Relaxed crystal structures

Ba2RuO6 (P-3m1), relaxed in r2SCAN:
{"group": "P-3m1", "cell": {"a": 5.674, "c": 4.535}, "sites": [["Ba", "2d", "1/3", "2/3", 0.7245], ["Ru", "1a", 0, 0, 0], ["O", "6i", 0.1558, -0.1558, 0.2312]]}

Ba2RuO6 (Pbcm), relaxed in r2SCAN:
{"group": "Pbcm", "cell": {"a": 7.081, "b": 7.86, "c": 12.716}, "sites": [["Ba", "4c", 0.6293, 0.25, 0], ["Ba", "4d", 0.278, 0.4401, 0.25], ["Ru", "4c", 0.1286, 0.25, 0], ["O", "8e", 0.0127, 0.7171, 0.1116], ["O", "8e", 0.2869, 0.0785, 0.5282], ["O", "8e", 0.4698, 0.7111, 0.1923]]}

Ba2RuO6 (Amm2), relaxed in r2SCAN:
{"group": "Amm2", "cell": {"a": 9.262, "b": 5.699, "c": 10.156}, "sites": [["Ba", "2a", 0, 0, 0], ["Ba", "2b", 0.5, 0, 0.0336], ["Ba", "4c", 0.2274, 0, 0.3315], ["Ru", "4c", 0.1538, 0, 0.6633], ["O", "2a", 0, 0, 0.5159], ["O", "2b", 0.5, 0, 0.7108], ["O", "4c", 0.2296, 0, 0.8269], ["O", "4d", 0, 0.2349, 0.7323], ["O", "4e", 0.5, 0.2013, 0.7847], ["O", "8f", 0.2548, 0.2384, 0.5816]]}

Ba2RuO6 (Cm), relaxed in r2SCAN:
{"group": "Cm", "cell": {"a": 10.03, "b": 5.685, "c": 13.874, "beta": 89.18}, "sites": [["Ba", "2a", 0.335, 0, 0], ["Ba", "2a", 0.6673, 0, 0.1541], ["Ba", "2a", 0.6683, 0, 0.8179], ["Ba", "2a", 0.3759, 0, 0.351], ["Ba", "2a", 0.6793, 0, 0.5149], ["Ba", "2a", 0.3409, 0, 0.6712], ["Ru", "2a", 0, 0, 0.1075], ["Ru", "2a", 0.0006, 0, 0.9019], ["Ru", "2a", 0.0092, 0, 0.586], ["O", "2a", 0.8539, 0, 0.0079], ["O", "4b", 0.0714, 0.2287, 0.0027], ["O", "2a", 0.165, 0, 0.1554], ["O", "4b", 0.9191, 0.2391, 0.1751], ["O", "2a", 0.1594, 0, 0.8384], ["O", "4b", 0.9197, 0.2404, 0.84], ["O", "2a", 0.0502, 0, 0.3365], ["O", "4b", 0.1245, 0.2007, 0.3345], ["O", "2a", 0.1702, 0, 0.5173], ["O", "4b", 0.9338, 0.2325, 0.5051], ["O", "2a", 0.85, 0, 0.6604], ["O", "4b", 0.0789, 0.2407, 0.6624]]}

Ba2RuO6 (Imm2), relaxed in r2SCAN:
{"group": "Imm2", "cell": {"a": 5.713, "b": 9.357, "c": 9.861}, "sites": [["Ba", "2a", 0, 0, 0], ["Ba", "2b", 0, 0.5, 0.0066], ["Ba", "4d", 0, 0.2442, 0.3284], ["Ru", "4d", 0, 0.1509, 0.6667], ["O", "2a", 0, 0, 0.5142], ["O", "2b", 0, 0.5, 0.6708], ["O", "4c", 0.2323, 0, 0.7465], ["O", "4c", 0.3008, 0, 0.247], ["O", "4d", 0, 0.2386, 0.8308], ["O", "8e", 0.2398, 0.2474, 0.5818]]}

Ba2RuO6 (Cmcm), relaxed in r2SCAN:
{"group": "Cmcm", "cell": {"a": 5.664, "b": 9.938, "c": 18.447}, "sites": [["Ba", "4a", 0, 0, 0], ["Ba", "8f", 0, 0.3353, 0.1192], ["Ba", "4c", 0, 0.034, 0.25], ["Ru", "8f", 0, 0.6675, 0.0691], ["O", "4b", 0, 0.5, 0], ["O", "8d", 0.25, 0.25, 0], ["O", "8f", 0, 0.8282, 0.115], ["O", "16h", 0.2364, 0.5869, 0.1232], ["O", "4c", 0, 0.7038, 0.25], ["O", "8g", 0.2016, 0.7795, 0.25]]}

Ba2RuO6 (C2/m), relaxed in r2SCAN:
{"group": "C2/m", "cell": {"a": 9.969, "b": 5.83, "c": 18.66, "beta": 90.09}, "sites": [["Ba", "4i", 0.1622, 0, 0.0815], ["Ba", "4i", 0.1647, 0, 0.3143], ["Ba", "4i", 0.1667, 0, 0.557], ["Ba", "4i", 0.1685, 0, 0.797], ["Ru", "4i", 0.4976, 0, 0.2378], ["Ru", "4i", 0.4993, 0, 0.3895], ["O", "4i", 0.3359, 0, 0.1907], ["O", "4i", 0.3387, 0, 0.4351], ["O", "4i", 0.353, 0, 0.6863], ["O", "4i", 0.4519, 0, 0.9793], ["O", "8j", 0.079, 0.2611, 0.1894], ["O", "8j", 0.0809, 0.2616, 0.4355], ["O", "8j", 0.0755, 0.2773, 0.686], ["O", "8j", 0.1483, 0.1185, 0.9399]]}

Ba2RuO6 (C2/m), relaxed in r2SCAN:
{"group": "C2/m", "cell": {"a": 9.892, "b": 5.8, "c": 37.79, "beta": 89.66}, "sites": [["Ba", "4i", 0.6661, 0, 0.0286], ["Ba", "4i", 0.3324, 0, 0.0922], ["Ba", "4i", 0.663, 0, 0.1556], ["Ba", "4i", 0.3284, 0, 0.2121], ["Ba", "4i", 0.6589, 0, 0.2765], ["Ba", "4i", 0.3255, 0, 0.3326], ["Ba", "4i", 0.6507, 0, 0.3948], ["Ba", "4i", 0.3426, 0, 0.4667], ["Ru", "4i", -0.0006, 0, 0.0547], ["Ru", "4i", -0.0027, 0, 0.1295], ["Ru", "4i", -0.0063, 0, 0.2392], ["Ru", "4i", -0.0084, 0, 0.3147], ["O", "4i", 0.1616, 0, 0.032], ["O", "8j", 0.9189, 0.2398, 0.0319], ["O", "4i", 0.8498, 0, 0.092], ["O", "8j", 0.0728, 0.2209, 0.0921], ["O", "4i", 0.1583, 0, 0.1524], ["O", "8j", 0.9152, 0.24, 0.1523], ["O", "4i", 0.8322, 0, 0.2167], ["O", "8j", 0.0752, 0.2397, 0.2165], ["O", "4i", 0.1405, 0, 0.2767], ["O", "8j", 0.9189, 0.2218, 0.2767], ["O", "4i", 0.8291, 0, 0.3373], ["O", "8j", 0.0745, 0.2379, 0.3382], ["O", "8j", 0.3548, 0.1235, 0.4002], ["O", "8j", 0.6268, 0.1251, 0.4654], ["O", "4i", 0.0235, 0, 0.4245], ["O", "4i", 0.9292, 0, 0.4462]]}

Ba2RuO6 (Cm), relaxed in r2SCAN:
{"group": "Cm", "cell": {"a": 10.066, "b": 5.783, "c": 18.682, "beta": 90.24}, "sites": [["Ba", "2a", 0, 0, 0], ["Ba", "2a", 0.0005, 0, 0.7577], ["Ba", "2a", 0.003, 0, 0.2397], ["Ba", "2a", 0.666, 0, 0.8862], ["Ba", "2a", 0.6669, 0, 0.6472], ["Ba", "2a", 0.6681, 0, 0.1285], ["Ba", "2a", 0.6728, 0, 0.3614], ["Ba", "2a", 0.9965, 0, 0.5242], ["Ru", "2a", 0.3328, 0, 0.8327], ["Ru", "2a", 0.3336, 0, 0.0533], ["Ru", "2a", 0.3344, 0, 0.6812], ["Ru", "2a", 0.3358, 0, 0.2048], ["O", "2a", 0.1727, 0, 0.8783], ["O", "2a", 0.1755, 0, 0.6309], ["O", "2a", 0.187, 0, 0.129], ["O", "2a", 0.2296, 0, 0.4292], ["O", "2a", 0.3312, 0, 0.4682], ["O", "2a", 0.4819, 0, 0.7583], ["O", "2a", 0.4929, 0, 0.0075], ["O", "2a", 0.4965, 0, 0.2517], ["O", "2a", 0.6018, 0, 0.5026], ["O", "2a", 0.7369, 0, 0.5043], ["O", "4b", 0.253, 0.2404, 0.0075], ["O", "4b", 0.2548, 0.2401, 0.253], ["O", "4b", 0.2586, 0.2217, 0.7568], ["O", "4b", 0.408, 0.2237, 0.1287], ["O", "4b", 0.4117, 0.2412, 0.8786], ["O", "4b", 0.4152, 0.2421, 0.6347], ["O", "4b", 0.4813, 0.3813, 0.3818]]}

Ba2RuO6 (P21/c), relaxed in r2SCAN:
{"group": "P2_1/a", "cell": {"a": 10.023, "b": 5.813, "c": 18.664, "beta": 89.92}, "sites": [["Ba", "4e", 0.167, 0.0053, 0.0823], ["Ba", "4e", 0.1663, 0.0006, 0.3145], ["Ba", "4e", 0.1665, 0.0004, 0.557], ["Ba", "4e", 0.1669, 0.0013, 0.7961], ["Ru", "4e", 0.4995, -0.0008, 0.2381], ["Ru", "4e", 0.5001, -0.0003, 0.3896], ["O", "4e", 0.3383, 0.0014, 0.1909], ["O", "4e", 0.3399, -0.0002, 0.4354], ["O", "4e", 0.3518, 0.0033, 0.6861], ["O", "4e", 0.0825, 0.2633, 0.1899], ["O", "4e", 0.0778, 0.7432, 0.1894], ["O", "4e", 0.0815, 0.262, 0.4353], ["O", "4e", 0.08, 0.7403, 0.4358], ["O", "4e", 0.0744, 0.2775, 0.6857], ["O", "4e", 0.0738, 0.7231, 0.6858], ["O", "4e", 0.1815, 0.1158, 0.9396], ["O", "4e", 0.129, 0.8982, 0.94], ["O", "4e", 0.4508, -0.0169, 0.9806]]}

Ba2RuO6 (P-1), relaxed in r2SCAN:
{"group": "P-1", "cell": {"a": 7.817, "b": 7.884, "c": 10.61, "alpha": 73.52, "beta": 73.32, "gamma": 77.49}, "sites": [["Ba", "2i", 0.056, 0.1023, 0.1912], ["Ba", "2i", 0.1005, 0.6043, 0.1696], ["Ba", "2i", 0.2995, 0.7053, 0.4793], ["Ba", "2i", 0.4233, 0.9086, 0.8541], ["Ru", "2i", 0.1965, 0.1841, 0.4913], ["Ru", "2i", 0.3626, 0.4549, 0.8564], ["O", "2i", 0.0074, 0.7789, 0.3736], ["O", "2i", 0.0455, 0.3025, 0.3784], ["O", "2i", 0.065, 0.0567, 0.9492], ["O", "2i", 0.203, 0.6564, 0.9053], ["O", "2i", 0.2509, 0.9737, 0.6112], ["O", "2i", 0.2662, 0.4571, 0.7229], ["O", "2i", 0.2916, 0.0518, 0.3632], ["O", "2i", 0.2943, 0.3128, 0.0201], ["O", "2i", 0.3437, 0.8507, 0.1248], ["O", "2i", 0.3432, 0.3239, 0.4787], ["O", "2i", 0.4447, 0.4407, 0.1822], ["O", "2i", 0.4699, 0.7614, 0.2088]]}
